Relaxed structures from a DFT study of gaseous HO2; name: hydroperoxyl radical

They can include metastable forms and fragments. An ion may have rearranged or come apart. Learned potentials proposed many of the starting structures.

The neutral form of the molecule with SMILES O[O] (1 H and 2 O atoms, doublet), relaxed in ωB97X-D3(BJ):
3
pbc="F F F"
O -0.163 0.437 0.059
O 0.996 -0.169 -0.063
H -0.834 -0.268 0.005

The cation of the molecule with SMILES O[O] (1 H and 2 O atoms, charge +1, triplet), relaxed in ωB97X-D3(BJ):
3
pbc="F F F"
O -0.063 0.391 0.096
O 0.971 -0.224 -0.09
H -0.907 -0.167 -0.006

The anion of the molecule with SMILES O[O] (1 H and 2 O atoms, charge -1, singlet), relaxed in ωB97X-D3(BJ):
3
pbc="F F F"
O -0.319 0.436 0.031
O 1.093 -0.026 -0.043
H -0.774 -0.41 0.012
